Relaxed crystal structures

Rb2BeTe2 (Ibam), relaxed in r2SCAN:
{"group": "Ibam", "cell": {"a": 7.478, "b": 14.415, "c": 6.753}, "sites": [["Rb", "8j", 0.1753, 0.3564, 0], ["Be", "4a", 0, 0, 0.25], ["Te", "8j", 0.171, 0.096, 0]]}

Rb2SnAs2 (Ibam), relaxed in r2SCAN:
{"group": "Ibam", "cell": {"a": 7.502, "b": 14.125, "c": 6.958}, "sites": [["Rb", "8j", 0.1605, 0.3549, 0], ["Sn", "4a", 0, 0, 0.25], ["As", "8j", 0.1806, 0.103, 0]]}

Rb2MnTe2 (Ibam), relaxed in r2SCAN:
{"group": "Ibam", "cell": {"a": 7.721, "b": 14.749, "c": 7.01}, "sites": [["Rb", "8j", 0.1736, 0.3559, 0], ["Mn", "4a", 0, 0, 0.25], ["Te", "8j", 0.1906, 0.104, 0]]}

Rb2Pt2Pb (Ibam), relaxed in r2SCAN:
{"group": "Ibam", "cell": {"a": 7.585, "b": 13.453, "c": 7.084}, "sites": [["Rb", "8j", 0.1544, 0.3544, 0], ["Pb", "4a", 0, 0, 0.25], ["Pt", "8j", 0.1963, 0.104, 0]]}

Rb2HgSe2 (Ibam), relaxed in r2SCAN:
{"group": "Ibam", "cell": {"a": 7.266, "b": 13.951, "c": 7.077}, "sites": [["Rb", "8j", 0.1779, 0.3571, 0], ["Hg", "4a", 0, 0, 0.25], ["Se", "8j", 0.1972, 0.1072, 0]]}

Rb2HgS2 (Ibam), relaxed in r2SCAN:
{"group": "Ibam", "cell": {"a": 7.069, "b": 13.401, "c": 6.847}, "sites": [["Rb", "8j", 0.1695, 0.3548, 0], ["Hg", "4a", 0, 0, 0.25], ["S", "8j", 0.1956, 0.1051, 0]]}

Rb2WAs2 (Ibam), relaxed in r2SCAN:
{"group": "Ibam", "cell": {"a": 7.657, "b": 14.039, "c": 6.163}, "sites": [["Rb", "8j", 0.1533, 0.3472, 0], ["W", "4a", 0, 0, 0.25], ["As", "8j", 0.1787, 0.0951, 0]]}

Rb2OsAs2 (Ibam), relaxed in r2SCAN:
{"group": "Ibam", "cell": {"a": 7.578, "b": 13.796, "c": 6.106}, "sites": [["Rb", "8j", 0.1541, 0.3512, 0], ["Os", "4a", 0, 0, 0.25], ["As", "8j", 0.1707, 0.0947, 0]]}

Rb2PbBi2 (Ibam), no spin, relaxed in r2SCAN:
{"group": "Ibam", "cell": {"a": 7.956, "b": 15.311, "c": 7.831}, "sites": [["Rb", "8j", 0.1749, 0.3646, 0], ["Pb", "4a", 0, 0, 0.25], ["Bi", "8j", 0.1856, 0.1149, 0]]}
